Relaxed crystal structures

SiC (Pbca), relaxed in r2SCAN:
{"group": "Pbca", "cell": {"a": 6.13, "b": 5.344, "c": 5.257}, "sites": [["Si", "8c", 0.1331, 0.0869, 0.826], ["C", "8c", 0.1336, 0.0919, 0.1892]]}

SiC (P3), relaxed in r2SCAN:
{"group": "P3", "cell": {"a": 8.163, "c": 5.076}, "sites": [["Si", "1a", 0, 0, 0.94], ["C", "1a", 0, 0, 0.5366], ["C", "3d", 0.1983, 0.2482, 0.9557], ["Si", "3d", 0.1962, 0.2456, 0.5767], ["Si", "3d", 0.2872, 0.8575, 0.0814], ["C", "3d", 0.288, 0.8578, 0.455], ["Si", "3d", 0.7131, 0.1429, 0.0814], ["C", "3d", 0.7131, 0.1436, 0.4549], ["C", "3d", 0.4753, 0.096, 0.9561], ["Si", "3d", 0.4758, 0.0959, 0.5811], ["C", "1b", "1/3", "2/3", 0.9564], ["Si", "1b", "1/3", "2/3", 0.5815]]}

SiC (Pmc21), relaxed in r2SCAN:
{"group": "Pmc2_1", "cell": {"a": 15.406, "b": 10.661, "c": 5.069}, "sites": [["Si", "2a", 0, 0.9218, 0.942], ["C", "2a", 0, 0.918, 0.5644], ["Si", "4c", 0.2008, 0.9165, 0.095], ["C", "4c", 0.2011, 0.9171, 0.4687], ["Si", "4c", 0.4003, 0.9166, 0.0947], ["C", "4c", 0.4004, 0.9167, 0.4701], ["Si", "2a", 0, 0.4171, 0.0949], ["C", "2a", 0, 0.4162, 0.4703], ["Si", "4c", 0.2005, 0.4172, 0.095], ["C", "4c", 0.2004, 0.4166, 0.4703], ["Si", "4c", 0.4001, 0.4167, 0.0947], ["C", "4c", 0.4001, 0.4167, 0.4702], ["Si", "4c", 0.104, 0.1699, 0.0933], ["C", "4c", 0.1037, 0.1693, 0.4704], ["Si", "4c", 0.3008, 0.1666, 0.0948], ["C", "4c", 0.3007, 0.1665, 0.4701], ["Si", "2b", 0.5, 0.1668, 0.0948], ["C", "2b", 0.5, 0.1668, 0.4701], ["Si", "4c", 0.1002, 0.6665, 0.0955], ["C", "4c", 0.1003, 0.6651, 0.4691], ["Si", "4c", 0.3002, 0.6668, 0.0946], ["C", "4c", 0.3002, 0.6668, 0.4703], ["Si", "2b", 0.5, 0.6666, 0.0947], ["C", "2b", 0.5, 0.6666, 0.4702]]}

SiC (P3m1), relaxed in r2SCAN:
{"group": "P3m1", "cell": {"a": 12.332, "c": 5.089}, "sites": [["Si", "1a", 0, 0, 0.94], ["C", "1a", 0, 0, 0.5739], ["C", "3d", 0.0814, 0.9186, 0.0661], ["Si", "3d", 0.0815, 0.9185, 0.4453], ["Si", "6e", 0.2554, 0.0028, 0.0935], ["C", "6e", 0.256, 0.0031, 0.4707], ["Si", "3d", 0.5, 0.5, 0.0961], ["C", "3d", 0.4999, 0.5001, 0.471], ["Si", "3d", 0.2501, 0.7499, 0.0957], ["C", "3d", 0.2499, 0.7501, 0.4708], ["Si", "3d", 0.7495, 0.2505, 0.0959], ["C", "3d", 0.7496, 0.2504, 0.4707], ["C", "1b", "1/3", "2/3", 0.9709], ["Si", "1b", "1/3", "2/3", 0.5954], ["C", "3d", 0.5833, 0.4167, 0.9707], ["Si", "3d", 0.5833, 0.4167, 0.5951], ["C", "3d", 0.8324, 0.1676, 0.9679], ["Si", "3d", 0.8327, 0.1673, 0.5961], ["C", "6e", 0.3338, 0.9161, 0.9695], ["Si", "6e", 0.3336, 0.9166, 0.5963]]}
